Relaxed point defects in Cu2CdSnS4 (I-4)

Each is one defect in a periodic cell, named by the atoms that it adds and removes. Nearby atoms may have rearranged, and its site needn't be the most stable one. Unless it was free, the lattice is the bulk crystal's, which may come from another functional.

One Cd vacancy (Cd5Cu12S24Sn6, charge -2), loosely relaxed in r2SCAN:
47
Lattice="2.7583 -8.2749 -5.5703 2.7583 8.2749 -5.5703 8.2749 -2.7583 5.5703" pbc="T T T"
Cu 5.515 0.004 -11.121
Cu 5.603 -2.709 -8.305
Sn 8.188 -0.063 -8.279
Cu 5.477 2.707 -8.315
S 4.102 -3.968 -7.003
S 6.846 -1.432 -6.884
S 4.199 1.444 -6.898
Cd 5.554 -5.501 -5.574
Cu 8.22 -2.709 -5.607
Cd 10.998 0.005 -5.554
Cu 2.817 2.707 -5.607
Cd 5.52 5.486 -5.567
Cu 2.81 -2.713 -5.522
Cu 8.21 2.702 -5.534
S 4.085 -1.324 -4.263
S 6.941 1.317 -4.265
S 4.009 -6.935 -4.158
S 7.049 -4.062 -4.129
S 12.566 -4.09 -4.135
S 9.505 -1.454 -4.131
S 3.983 4.075 -4.131
Sn 5.447 -2.681 -2.858
Sn 5.575 2.684 -2.868
Cu 8.278 -5.521 -2.793
Cu 2.797 -0.07 -2.848
Cu 8.235 0.058 -2.85
Sn 11.032 2.751 -2.778
Cu 8.257 5.503 -2.793
Sn 11.11 -2.686 -2.708
S 4.196 -4.289 -1.451
S 4.176 1.226 -1.452
S 9.69 -9.809 -1.427
S 6.835 -6.742 -1.444
S 9.726 -4.3 -1.444
S 1.341 -1.216 -1.432
S 6.857 -1.228 -1.441
S 9.702 1.203 -1.427
S 6.814 4.292 -1.436
Cd 8.281 -2.772 -0.03
Cu 5.499 -0.012 -0.025
Cd 8.274 2.786 -0.015
S 9.819 -6.841 1.423
S 6.733 -4.21 1.406
S 4.268 -1.314 1.431
S 9.807 -1.327 1.416
S 6.741 1.313 1.402
Sn 8.287 0.005 2.789

One Cd vacancy (Cd5Cu12S24Sn6, charge -1, atomic moments summing to 0.9 μB), relaxed in r2SCAN:
47
Lattice="2.7583 -8.2749 -5.5703 2.7583 8.2749 -5.5703 8.2749 -2.7583 5.5703" pbc="T T T"
Cu 5.518 -0.002 -11.127
Cu 5.603 -2.716 -8.318
Sn 8.199 -0.052 -8.288
Cu 5.485 2.71 -8.322
S 4.097 -3.968 -7.002
S 6.853 -1.473 -6.898
S 4.206 1.467 -6.908
Cd 5.544 -5.5 -5.564
Cu 8.224 -2.72 -5.601
Cd 11.011 0.008 -5.569
Cu 2.818 2.714 -5.618
Cd 5.521 5.491 -5.57
Cu 2.827 -2.694 -5.516
Cu 8.205 2.702 -5.535
S 4.096 -1.309 -4.268
S 6.932 1.326 -4.26
S 4 -6.945 -4.155
S 7.041 -4.063 -4.12
S 12.564 -4.088 -4.133
S 9.509 -1.445 -4.134
S 3.982 4.066 -4.132
Cu 8.231 0.063 -2.856
Cu 8.28 -5.518 -2.787
Sn 5.444 -2.676 -2.849
Cu 2.808 -0.057 -2.848
Sn 5.567 2.672 -2.847
Cu 8.258 5.502 -2.794
Sn 11.101 -2.694 -2.709
S 9.698 -9.815 -1.43
S 6.828 -6.74 -1.439
S 4.196 -4.29 -1.445
S 9.726 -4.299 -1.442
S 1.343 -1.216 -1.437
S 6.852 -1.221 -1.44
S 4.169 1.22 -1.438
S 9.696 1.193 -1.434
S 6.814 4.301 -1.433
Cd 8.269 -2.775 -0.027
Cu 5.501 -0.009 -0.017
Cd 8.269 2.779 -0.007
S 9.832 -6.845 1.414
S 6.728 -4.217 1.414
S 4.266 -1.318 1.435
S 9.803 -1.328 1.413
S 6.737 1.315 1.406
Sn 8.286 -5.527 2.782
Sn 8.281 0.006 2.788

One Sn vacancy (Cd6Cu12S24Sn5, charge -4), relaxed in r2SCAN:
47
Lattice="2.7583 -8.2749 -5.5703 2.7583 8.2749 -5.5703 8.2749 -2.7583 5.5703" pbc="T T T"
Cu 5.582 -2.817 -8.4
Sn 8.264 -0.04 -8.363
Cu 5.511 2.743 -8.342
S 4.121 -3.954 -6.952
S 6.889 -1.499 -6.979
S 4.058 1.552 -6.96
Cd 5.677 -5.621 -5.722
Cu 2.749 -2.759 -5.55
Cu 8.305 -2.761 -5.637
Cd 10.994 -0.034 -5.583
Cu 2.773 8.257 -5.561
Cu 8.25 2.696 -5.524
Cu 2.763 2.839 -5.483
Cd 5.622 0.161 -5.423
Cd 5.407 5.388 -5.408
S 4.012 -6.919 -4.159
S 7.048 -4.056 -4.18
S 12.58 -4.14 -4.153
S 3.97 -1.407 -4.165
S 9.476 -1.421 -4.111
S 7.045 1.527 -4.057
S 4.001 4.003 -4.045
Cu 8.218 0.059 -2.86
Cu 8.293 -5.518 -2.839
Sn 5.481 -2.769 -2.797
Sn 11.084 -2.747 -2.827
Cu 2.812 0.037 -2.686
Sn 10.971 2.745 -2.725
Cu 8.218 5.472 -2.723
S 6.866 -6.734 -1.47
S 9.716 -4.291 -1.458
S 4.281 1.233 -1.519
S 6.786 4.306 -1.475
S 9.72 -9.807 -1.439
S 4.18 -4.303 -1.4
S 1.362 -1.251 -1.438
S 6.848 -1.246 -1.443
S 9.651 1.176 -1.41
Cu 5.448 0.011 -0.068
Cd 8.148 2.851 -0.144
Cd 8.279 -2.757 -0.007
S 9.767 -6.851 1.433
S 6.744 -4.178 1.412
S 9.807 -1.354 1.436
S 4.302 -1.346 1.425
S 6.75 1.29 1.383
Sn 8.314 0.038 2.793

One Sn vacancy (Cd6Cu12S24Sn5, charge -3, atomic moments summing to 0.8 μB), relaxed in r2SCAN:
47
Lattice="2.7583 -8.2749 -5.5703 2.7583 8.2749 -5.5703 8.2749 -2.7583 5.5703" pbc="T T T"
Cu 5.56 -2.804 -8.395
Sn 8.261 -0.033 -8.363
Cu 5.512 2.743 -8.341
S 6.894 -1.511 -6.969
S 4.06 1.544 -6.963
S 4.117 -3.967 -6.945
Cd 5.678 -5.639 -5.724
Cu 8.314 -2.758 -5.635
Cd 11.009 -0.03 -5.59
Cu 2.774 8.259 -5.559
Cu 2.757 -2.758 -5.544
Cu 8.257 2.685 -5.546
Cu 2.768 2.848 -5.496
Cd 5.603 0.146 -5.421
Cd 5.428 5.399 -5.42
S 4.007 -6.92 -4.156
S 7.044 -4.062 -4.18
S 3.969 -1.409 -4.153
S 12.577 -4.133 -4.147
S 9.473 -1.421 -4.115
S 7.07 1.513 -4.078
S 3.967 4.025 -4.059
Cu 8.218 0.051 -2.851
Cu 8.296 -5.517 -2.843
Sn 5.488 -2.769 -2.799
Sn 11.07 -2.759 -2.807
Cu 2.811 0.041 -2.677
Sn 10.984 2.747 -2.73
Cu 8.233 5.474 -2.724
S 6.872 -6.735 -1.472
S 4.296 1.242 -1.542
S 6.783 4.321 -1.488
S 9.731 -9.802 -1.442
S 4.183 -4.302 -1.403
S 9.711 -4.301 -1.448
S 1.36 -1.253 -1.429
S 6.837 -1.243 -1.434
S 9.647 1.18 -1.402
Cu 5.435 0.023 -0.065
Cd 8.136 2.859 -0.137
Cd 8.273 -2.762 -0.001
S 9.772 -6.852 1.436
S 6.741 -4.187 1.42
S 9.806 -1.357 1.434
S 4.297 -1.342 1.434
S 6.75 1.293 1.381
Sn 8.314 0.038 2.786

One interstitial S atom (Cd6Cu12S25Sn6, charge -2), loosely relaxed in r2SCAN:
49
Lattice="2.7583 -8.2749 -5.5703 2.7583 8.2749 -5.5703 8.2749 -2.7583 5.5703" pbc="T T T"
Cu 5.478 2.666 -8.31
Sn 8.264 -0.102 -8.233
Cu 5.7 -3.052 -7.928
S 4.038 1.384 -7.042
S 6.946 -1.596 -6.829
S 4.27 -4.198 -6.485
Cu 8.301 2.676 -5.563
Cd 5.449 5.467 -5.594
Cu 2.741 -2.837 -5.484
Cd 11.083 -0.384 -5.459
Cd 5.445 -0.022 -5.521
Cu 8.31 -2.8 -5.421
Cd 5.742 -5.754 -5.265
S 12.006 -2.835 -5.069
S 3.973 4.024 -4.159
S 3.941 -1.446 -4.076
S 7.02 1.408 -4.12
S 3.988 -7.08 -4.05
S 7.111 -4.119 -3.947
S 9.261 -1.407 -3.881
S 12.133 -5.43 -3.545
Sn 10.986 -2.974 -2.892
Cu 2.671 0.081 -2.877
Sn 11 2.691 -2.819
Sn 5.503 2.773 -2.79
Sn 5.472 -2.794 -2.735
Cu 8.303 -5.658 -2.604
Cu 8.076 0.02 -2.626
S 1.354 -1.259 -1.518
S 4.131 1.21 -1.516
S 6.791 4.418 -1.531
S 4.159 -4.382 -1.398
S 9.668 1.214 -1.425
S 6.902 -6.921 -1.283
S 9.663 -4.363 -1.271
S 6.715 -1.264 -1.303
Cu 0.238 0.325 -0.372
Cd 8.165 2.843 -0.163
Cu 11.054 -0.044 -0.094
Cu 5.308 -0.032 -0.005
Cd 8.286 -2.707 0.077
S 6.473 1.411 1.242
S 9.771 -6.951 1.448
S 6.719 -4.219 1.422
S 4.198 -1.387 1.423
S 9.795 -1.195 1.385
Sn 8.448 0.573 2.612
Cu 5.639 -2.618 2.733
S 7.164 -1.185 3.741

One interstitial S atom (Cd6Cu12S25Sn6, charge -1, atomic moments summing to 0.8 μB), loosely relaxed in r2SCAN:
49
Lattice="2.7583 -8.2749 -5.5703 2.7583 8.2749 -5.5703 8.2749 -2.7583 5.5703" pbc="T T T"
Sn 8.269 -0.085 -8.258
Cu 5.492 2.691 -8.316
Cu 5.736 -3.124 -7.951
S 4.054 1.412 -7.04
S 6.949 -1.584 -6.868
S 4.247 -4.178 -6.511
Cu 8.281 2.706 -5.557
Cd 5.449 5.476 -5.585
Cu 2.722 -2.828 -5.489
Cu 8.305 -2.786 -5.465
Cd 11.057 -0.283 -5.506
Cd 5.457 -0.024 -5.531
Cd 5.771 -5.733 -5.295
S 12.038 -3.1 -5.046
S 3.982 3.995 -4.171
S 4.003 -7.032 -4.062
S 3.932 -1.433 -4.096
S 7.031 1.397 -4.137
S 7.107 -4.073 -3.983
S 9.349 -1.403 -3.974
S 12.163 -5.393 -3.46
Cu 2.672 0.068 -2.859
Sn 11.001 -2.943 -2.849
Sn 5.516 2.743 -2.805
Sn 10.995 2.714 -2.802
Sn 5.464 -2.769 -2.742
Cu 8.144 -0.003 -2.692
Cu 8.286 -5.591 -2.62
S 1.346 -1.241 -1.495
S 4.146 1.195 -1.507
S 6.78 4.373 -1.527
S 4.159 -4.353 -1.399
S 9.677 1.199 -1.427
S 6.869 -6.861 -1.322
S 9.648 -4.327 -1.267
S 6.752 -1.238 -1.344
Cu 0.2 0.305 -0.3
Cd 8.16 2.775 -0.154
Cu 11.028 -0.073 -0.072
Cu 5.355 -0.025 -0.002
Cd 8.255 -2.699 0.086
S 6.494 1.405 1.289
S 6.706 -4.207 1.436
S 4.207 -1.375 1.415
S 9.762 -1.2 1.429
S 9.764 -6.936 1.456
Sn 8.397 0.51 2.662
Cu 5.582 -2.652 2.751
S 7.095 -1.237 3.843

One interstitial Cd atom (Cd7Cu12S24Sn6, charge +2), relaxed in r2SCAN:
49
Lattice="2.7583 -8.2749 -5.5703 2.7583 8.2749 -5.5703 8.2749 -2.7583 5.5703" pbc="T T T"
Cu 5.51 -2.618 -8.381
S 7.004 -1.48 -7.057
S 4.156 -3.844 -7.005
S 4.092 1.658 -7.021
Cd 5.432 -0.043 -5.727
Cu 2.82 -2.649 -5.595
Cu 8.228 2.788 -5.584
Cu 2.855 -8.185 -5.512
Cd 5.525 -5.394 -5.548
Cu 8.216 -2.622 -5.535
S 12.59 -3.94 -4.157
S 9.503 -1.326 -4.208
S 6.917 1.483 -4.232
S 3.894 4.242 -4.227
S 3.994 -6.808 -4.12
S 7.076 -3.992 -4.139
S 3.987 -1.332 -4.14
Cu 8.252 0.071 -2.861
Sn 5.297 2.794 -2.893
Sn 5.501 -8.11 -2.762
Cu 8.293 -5.397 -2.774
Sn 5.544 -2.65 -2.802
Sn 11.024 -2.629 -2.812
Cu 2.776 0.097 -2.803
Cu 2.807 -5.401 -2.748
Cu 8.248 2.695 -2.726
S 6.867 -1.095 -1.451
S 9.737 1.324 -1.508
S 6.877 -6.619 -1.427
S 4.231 -4.184 -1.418
S 9.75 -4.211 -1.448
S 1.385 -1.069 -1.406
S 4.141 1.298 -1.415
S 6.757 4.202 -1.432
S 9.866 -9.578 -1.28
Cd 8.357 -2.604 -0.119
Cu 5.586 0.161 -0.06
Cd 2.764 -2.693 -0.045
Cu 11.028 0.024 0.006
Cd 8.275 -8.092 0.056
Cd 8.345 2.801 0.134
S 6.905 -4.229 1.324
S 4.206 -1.08 1.279
S 9.935 -6.762 1.402
S 9.809 -1.25 1.428
S 6.73 1.42 1.445
Sn 8.499 -5.439 2.805
Cd 5.569 -2.556 2.775
Sn 8.351 0.168 2.771

One interstitial Sn atom (Cd6Cu12S24Sn7, charge +4), loosely relaxed in r2SCAN:
49
Lattice="2.7583 -8.2749 -5.5703 2.7583 8.2749 -5.5703 8.2749 -2.7583 5.5703" pbc="T T T"
Cu 5.553 -2.681 -8.366
Sn 8.28 -0.015 -8.313
S 4.081 -4.205 -6.975
S 6.913 -1.513 -6.965
S 4.226 1.707 -6.908
Cu 2.799 -2.756 -5.559
Cu 8.253 2.762 -5.574
Cu 8.217 -2.691 -5.54
Cd 5.554 0.036 -5.514
Cu 2.792 2.754 -5.503
Cd 5.687 -5.676 -5.333
S 4.035 -1.45 -4.175
S 9.403 -1.298 -4.215
S 3.926 4.168 -4.16
S 3.936 -6.996 -4.108
S 7.111 -4.055 -4.114
S 12.487 -3.92 -4.138
S 7.023 1.514 -4.119
Sn 11.035 -5.543 -2.96
Cu 2.815 -5.436 -2.809
Sn 5.524 -2.751 -2.768
Cu 2.795 -0.072 -2.816
Cu 8.259 0.108 -2.807
Sn 5.422 2.795 -2.825
Cu 8.207 5.438 -2.777
Cu 8.24 -5.496 -2.74
Sn 11.017 -2.273 -2.745
S 6.873 -1.159 -1.471
S 4.13 1.224 -1.466
S 9.818 1.155 -1.471
S 6.83 -6.705 -1.421
S 4.22 -4.284 -1.425
S 9.766 -4.11 -1.399
S 1.396 -1.254 -1.429
S 6.706 4.357 -1.423
S 9.578 -10.002 -1.316
Cd 8.247 2.723 -0.545
Cu 5.408 -0.067 -0.08
Cd 8.273 -8.206 -0.036
Cd 2.83 -2.769 0.023
Cu 0.103 -0.025 -0.039
Cd 8.031 -2.699 0.099
S 9.892 -1.479 1.323
S 9.848 -6.854 1.373
S 6.798 1.097 1.444
S 6.699 -4.253 1.468
S 4.344 -1.304 1.466
Sn 8.356 -5.516 2.746
Sn 8.325 -0.494 2.854

One interstitial Sn atom (Cd6Cu12S24Sn7, charge +2), loosely relaxed in r2SCAN:
49
Lattice="2.7583 -8.2749 -5.5703 2.7583 8.2749 -5.5703 8.2749 -2.7583 5.5703" pbc="T T T"
Cu 5.518 -0.071 -11.058
Cu 5.526 -2.719 -8.299
Cu 5.473 2.816 -8.277
Sn 8.061 0.165 -8.233
S 4.155 -3.928 -6.919
S 6.928 -1.529 -6.938
S 4.094 1.555 -6.944
Cd 5.417 5.461 -5.674
Cu 8.267 2.678 -5.587
Cd 5.517 -5.558 -5.498
Cu 2.78 -2.752 -5.532
Cu 8.256 -2.712 -5.512
Cd 5.483 0.003 -5.511
Cd 10.974 0.023 -5.504
Cu 2.777 2.757 -5.521
S 3.945 4.166 -4.151
S 3.833 -6.845 -4.109
S 7.048 -4.072 -4.142
S 12.558 -4.105 -4.097
S 3.951 -1.423 -4.114
S 9.491 -1.436 -4.109
S 7.061 1.43 -4.137
Sn 5.555 2.872 -2.879
Cu 8.257 -5.472 -2.785
Sn 5.481 -2.774 -2.804
Sn 11.053 -2.733 -2.754
Cu 2.744 0.004 -2.796
Cu 8.31 0.039 -2.8
Sn 11.105 2.642 -2.735
Cu 8.761 4.981 -2.249
S 4.164 1.378 -1.577
S 9.752 -4.353 -1.453
S 6.912 -1.254 -1.481
S 1.281 -1.195 -1.466
S 6.883 -6.728 -1.442
S 4.215 -4.293 -1.375
S 9.703 1.181 -1.378
S 6.825 4.347 -1.375
S 9.78 -9.755 -1.281
Cu 5.787 0.421 -0.413
Cd 8.406 -2.861 -0.023
Cd 8.311 2.78 -0.009
S 3.714 -0.757 0.972
S 9.845 -6.868 1.417
S 6.82 -4.366 1.43
Sn 5.997 -1.478 1.412
S 9.83 -1.326 1.427
S 6.746 1.36 1.469
Sn 8.418 0.056 2.864

One interstitial Sn atom (Cd6Cu12S24Sn7, charge +3, atomic moments summing to 0.8 μB), relaxed in r2SCAN:
49
Lattice="2.7583 -8.2749 -5.5703 2.7583 8.2749 -5.5703 8.2749 -2.7583 5.5703" pbc="T T T"
Cu 5.523 -2.654 -8.347
Sn 8.283 -0.023 -8.318
S 6.922 -1.51 -6.953
S 4.135 -4.236 -6.898
S 4.212 1.697 -6.916
Cu 8.259 2.753 -5.58
Cd 5.532 5.474 -5.561
Cu 8.233 -2.695 -5.531
Cd 5.542 0.036 -5.52
Cu 2.786 2.765 -5.512
Cd 5.728 -5.659 -5.361
S 12.598 -3.824 -4.174
S 4.019 -1.463 -4.194
S 9.428 -1.305 -4.2
S 3.996 -6.946 -4.096
S 7.142 -4.061 -4.093
S 7.028 1.502 -4.124
S 3.905 4.157 -4.124
Sn 11.052 -5.522 -2.958
Cu 8.284 -5.551 -2.76
Cu 2.804 -5.437 -2.808
Sn 5.522 -2.765 -2.787
Sn 11.043 -2.334 -2.755
Cu 2.785 -0.079 -2.842
Cu 8.252 0.088 -2.8
Sn 5.438 2.788 -2.81
Cu 8.211 5.434 -2.762
S 6.849 -1.179 -1.483
S 4.137 1.198 -1.487
S 9.79 1.167 -1.459
S 9.613 -9.964 -1.353
S 6.841 -6.721 -1.422
S 4.217 -4.288 -1.426
S 9.7 -4.064 -1.359
S 1.39 -1.251 -1.444
S 6.728 4.334 -1.404
Cd 8.23 2.702 -0.401
Cu 11.06 -5.514 -0.062
Cu 5.364 -0.122 -0.093
Cu 0.165 0.055 -0.057
Cd 8.292 -8.219 -0.031
Cd 8.044 -2.675 0.111
S 9.846 -6.83 1.376
S 9.871 -1.434 1.354
S 6.694 1.039 1.37
S 6.689 -4.248 1.464
S 4.287 -1.368 1.459
Sn 8.328 -5.516 2.753
Sn 8.297 -0.382 2.828

One interstitial Sn atom (Cd6Cu12S24Sn7, charge +1, atomic moments summing to 0.7 μB), loosely relaxed in r2SCAN:
49
Lattice="2.7583 -8.2749 -5.5703 2.7583 8.2749 -5.5703 8.2749 -2.7583 5.5703" pbc="T T T"
Cu 5.597 -0.111 -10.988
Cu 5.526 -2.752 -8.269
Cu 5.478 2.824 -8.285
Sn 8.082 0.158 -8.21
S 4.139 -3.997 -6.957
S 4.093 1.558 -6.968
S 6.914 -1.517 -6.92
Cu 2.794 -2.797 -5.572
Cu 8.287 2.698 -5.566
Cd 5.47 5.464 -5.633
Cd 5.515 -5.569 -5.524
Cu 8.246 -2.701 -5.501
Cd 5.459 0.014 -5.504
Cd 10.992 -0.027 -5.506
Cu 2.784 2.77 -5.536
S 7.018 -4.059 -4.15
S 3.947 4.17 -4.156
S 3.869 -6.845 -4.081
S 12.576 -4.13 -4.062
S 3.928 -1.439 -4.133
S 9.474 -1.435 -4.078
S 7.053 1.441 -4.137
Sn 5.525 2.857 -2.868
Cu 8.203 -5.448 -2.779
Sn 5.466 -2.77 -2.817
Sn 11.052 -2.752 -2.757
Cu 2.724 -0.029 -2.8
Cu 8.29 0.051 -2.774
Sn 11.114 2.642 -2.745
Cu 8.732 5.02 -2.277
S 4.139 1.341 -1.593
S 9.744 -4.372 -1.46
S 6.895 -1.262 -1.479
S 6.893 -6.735 -1.41
S 4.22 -4.305 -1.38
S 1.312 -1.226 -1.442
S 9.701 1.202 -1.377
S 6.785 4.398 -1.436
S 9.761 -9.882 -1.14
Cu 5.795 0.442 -0.427
Cd 8.312 2.865 -0.061
Cd 8.452 -2.841 -0.015
S 3.758 -0.775 1.036
S 6.644 1.585 1.317
S 9.847 -6.876 1.407
S 6.837 -4.341 1.44
Sn 6.119 -1.413 1.436
S 9.907 -1.361 1.4
Sn 8.299 0.014 2.782

S in place of one Cu atom (Cd6Cu11S25Sn6, charge +1), loosely relaxed in r2SCAN:
48
Lattice="2.7583 -8.2749 -5.5703 2.7583 8.2749 -5.5703 8.2749 -2.7583 5.5703" pbc="T T T"
Cu 5.513 -2.767 -8.371
S 4.848 2.182 -8.432
S 4.119 -3.96 -6.987
S 6.93 -1.54 -7.023
S 3.85 1.346 -6.842
Cu 2.789 -2.717 -5.579
Cu 8.242 -2.75 -5.596
Cd 11.043 -0.024 -5.578
Cd 5.532 -5.481 -5.527
Cd 5.678 -0.039 -5.458
S 4.085 -7.132 -4.262
S 12.564 -4.106 -4.16
S 9.459 -1.426 -4.175
S 4.02 4.135 -4.167
S 7.075 -4.068 -4.134
S 4.033 -1.402 -4.141
S 7.098 1.521 -4.147
Sn 10.875 -2.913 -2.877
Sn 5.583 -8.314 -2.772
Cu 8.239 -5.542 -2.787
Cu 2.831 0.039 -2.798
Cu 8.3 0.054 -2.835
Sn 5.513 2.786 -2.77
Cu 8.282 5.53 -2.761
Sn 5.592 -2.703 -2.746
S 9.738 1.244 -1.462
S 9.729 -9.822 -1.414
S 6.842 -6.746 -1.411
S 9.622 -4.362 -1.383
S 4.32 -4.214 -1.439
S 1.415 -1.208 -1.444
S 6.92 -1.123 -1.432
S 4.205 1.245 -1.393
S 6.854 4.311 -1.414
Cu 11.043 5.429 -0.06
Cu 5.57 -5.441 -0.013
Cd 2.857 -2.768 -0.041
Cd 8.274 -2.701 0.011
Cu 5.543 0.012 0.011
Cd 8.263 2.729 -0.024
Cu 10.972 0.098 0.069
S 9.711 -6.666 1.327
S 6.739 -4.126 1.431
S 4.354 -1.333 1.426
S 9.833 -1.305 1.448
S 6.747 1.339 1.443
Sn 8.263 -5.411 2.813
Sn 8.281 0.021 2.81

S in place of one Cd atom (Cd5Cu12S25Sn6, charge +2), loosely relaxed in r2SCAN:
48
Lattice="2.7583 -8.2749 -5.5703 2.7583 8.2749 -5.5703 8.2749 -2.7583 5.5703" pbc="T T T"
Cu 5.588 -2.721 -8.371
Cu 5.456 2.685 -8.353
Sn 8.27 -0.008 -8.334
S 4.13 -3.969 -7.024
S 6.989 -1.597 -7.017
S 4.067 1.624 -6.983
Cu 2.784 -8.271 -5.55
Cd 5.535 -5.517 -5.584
Cu 8.328 -2.729 -5.621
Cu 8.235 2.691 -5.535
S 5.248 -0.332 -5.185
S 4.007 -6.938 -4.153
S 7.11 -4.091 -4.181
S 9.514 -1.417 -4.154
S 7.038 1.406 -4.154
S 3.989 4.094 -4.181
S 12.584 -4.068 -4.138
S 3.922 -1.419 -4.128
Cu 8.27 -5.525 -2.79
Sn 11.062 -2.718 -2.769
Cu 2.696 0.065 -2.785
Cu 8.262 0.055 -2.843
Sn 5.504 2.768 -2.803
Sn 5.619 -2.852 -2.733
S 4.188 1.212 -1.453
S 9.665 1.236 -1.45
S 6.869 4.289 -1.464
S 9.726 -9.836 -1.431
S 6.868 -6.746 -1.418
S 4.197 -4.333 -1.435
S 9.695 -4.273 -1.435
S 1.349 -1.22 -1.441
S 6.85 -1.206 -1.437
Cu 11.023 -5.532 -0.056
Cu 11.021 0.047 -0.059
Cd 8.308 -8.287 -0.009
Cd 2.798 -2.752 0.001
Cd 8.26 -2.763 0.018
Cu 5.502 -0.01 -0.016
Cd 8.266 2.786 0.03
S 9.864 -6.825 1.428
S 6.704 -4.22 1.422
S 4.315 -1.315 1.428
S 9.781 -1.278 1.399
S 6.719 1.336 1.416
Sn 8.274 -5.519 2.783
Cu 5.525 -2.751 2.771
Sn 8.252 0.025 2.792

S in place of one Cd atom (Cd5Cu12S25Sn6, charge +1, atomic moments summing to 0.8 μB), loosely relaxed in r2SCAN:
48
Lattice="2.7583 -8.2749 -5.5703 2.7583 8.2749 -5.5703 8.2749 -2.7583 5.5703" pbc="T T T"
Cu 5.549 -2.725 -8.383
Cu 5.472 2.716 -8.368
Sn 8.243 0.003 -8.35
S 4.097 -3.948 -7.016
S 6.978 -1.593 -7.045
S 4.114 1.594 -7.003
Cu 2.776 -8.271 -5.564
Cd 5.529 -5.489 -5.593
Cu 8.331 -2.748 -5.63
Cu 8.231 2.703 -5.547
S 5.506 -0.52 -5.011
S 3.995 -6.92 -4.178
S 7.084 -4.063 -4.176
S 12.571 -4.057 -4.151
S 9.503 -1.424 -4.172
S 3.976 4.082 -4.175
S 3.911 -1.434 -4.081
S 7.053 1.402 -4.137
Cu 8.278 -5.508 -2.801
Sn 11.074 -2.689 -2.774
Cu 8.289 0.04 -2.819
Cu 2.682 0.072 -2.766
Sn 5.509 2.76 -2.81
Sn 11.028 2.754 -2.792
Sn 5.565 -2.827 -2.728
S 9.698 -4.249 -1.456
S 6.874 4.278 -1.468
S 9.719 -9.819 -1.437
S 6.856 -6.736 -1.441
S 4.17 -4.334 -1.415
S 1.337 -1.228 -1.44
S 6.846 -1.203 -1.437
S 4.18 1.226 -1.448
S 9.693 1.216 -1.435
Cu 11.056 -0.01 -0.068
Cd 8.283 -8.278 -0.024
Cu 10.995 -5.484 -0.033
Cd 2.782 -2.751 0.015
Cd 8.255 -2.761 0.004
Cu 5.499 0 -0.016
Cd 8.277 2.779 0.016
S 9.84 -6.817 1.406
S 6.705 -4.22 1.416
S 4.301 -1.307 1.428
S 9.778 -1.282 1.397
S 6.723 1.338 1.402
Cu 5.526 -2.747 2.767
Sn 8.248 0.033 2.786

S in place of one Sn atom (Cd6Cu12S25Sn5, charge +1, atomic moments summing to 0.8 μB), loosely relaxed in r2SCAN:
48
Lattice="2.7583 -8.2749 -5.5703 2.7583 8.2749 -5.5703 8.2749 -2.7583 5.5703" pbc="T T T"
Cu 5.529 -2.701 -8.405
Cu 5.521 2.742 -8.362
S 4.114 -3.993 -7.02
S 6.956 -1.511 -6.982
S 4.074 1.543 -7.008
Cd 5.617 -5.516 -5.672
Cu 2.77 -8.217 -5.582
Cu 2.766 -2.811 -5.583
Cu 8.328 -2.826 -5.57
Cd 5.461 -0.026 -5.594
Cu 2.799 2.852 -5.589
Cd 5.475 5.493 -5.511
Cu 8.146 2.716 -5.429
S 4.039 -6.894 -4.199
S 12.587 -4.044 -4.169
S 3.986 -1.489 -4.15
S 9.486 -1.444 -4.154
S 3.835 4.182 -4.191
S 7.062 -4.11 -4.13
S 6.942 1.376 -3.98
Sn 5.511 -8.251 -2.789
Sn 5.499 -2.82 -2.754
Sn 11.024 -2.776 -2.785
Cu 2.776 -0.013 -2.833
S 5.537 2.461 -2.815
Cu 8.255 -5.565 -2.749
Cu 8.278 -0.053 -2.748
Cu 8.235 5.559 -2.747
S 4.367 1.186 -1.621
S 9.678 1.223 -1.45
S 9.706 -9.783 -1.431
S 6.779 -6.718 -1.358
S 4.147 -4.328 -1.386
S 9.713 -4.335 -1.427
S 6.865 -1.288 -1.413
S 1.357 -1.182 -1.426
S 6.913 4.414 -1.393
Cd 8.266 -8.263 0
Cd 8.295 -2.819 0.031
Cu 5.56 0.008 -0.038
Cd 8.253 2.82 -0.041
S 9.805 -6.851 1.43
S 4.297 -1.271 1.39
S 9.818 -1.322 1.403
S 6.749 1.347 1.41
S 6.715 -4.207 1.452
Sn 8.293 -5.503 2.803
Sn 8.28 0.005 2.764

Cu in place of one S atom (Cd6Cu13S23Sn6, charge +1), relaxed in r2SCAN:
48
Lattice="2.7583 -8.2749 -5.5703 2.7583 8.2749 -5.5703 8.2749 -2.7583 5.5703" pbc="T T T"
Cu 5.609 0.65 -8.956
Cu 5.637 -2.81 -8.274
Cu 5.329 3.056 -8.146
S 4.211 1.429 -7.062
S 4.049 -3.935 -7.014
S 7.072 -1.597 -6.954
Cd 5.754 -5.229 -5.806
Cd 10.957 -0.014 -5.623
Cu 8.312 2.704 -5.572
Cu 2.837 2.756 -5.596
Cu 8.31 -2.872 -5.515
Cu 2.758 -2.747 -5.529
Cd 5.626 -0.137 -5.535
S 9.473 -1.451 -4.15
S 7.088 1.401 -4.153
S 3.976 -1.434 -4.122
S 4.021 4.061 -4.145
S 7.065 -4.122 -4.038
S 12.657 -4.033 -4.045
Sn 5.302 -8.098 -2.928
Sn 10.916 -2.784 -2.755
Cu 2.766 0.021 -2.787
Cu 8.276 -0.02 -2.775
Sn 5.575 2.725 -2.795
Cu 8.205 5.546 -2.818
Cu 8.304 -5.593 -2.732
Sn 5.505 -2.744 -2.741
S 9.674 -9.779 -1.479
S 6.819 -6.772 -1.46
S 9.768 1.169 -1.45
S 4.196 -4.291 -1.365
S 9.667 -4.333 -1.372
S 1.352 -1.239 -1.446
S 6.84 -1.197 -1.402
S 4.195 1.209 -1.407
S 6.9 4.254 -1.401
Cu 10.745 5.266 -0.246
Cd 8.237 -2.753 0.024
Cd 8.368 2.718 -0.033
Cd 2.805 -2.696 0.079
Cu 5.523 0.029 0.064
S 9.785 -6.866 1.374
S 6.696 -4.177 1.438
S 9.86 -1.335 1.379
S 6.798 1.362 1.419
S 4.259 -1.233 1.481
Sn 8.261 -5.511 2.748
Sn 8.316 -0.013 2.743
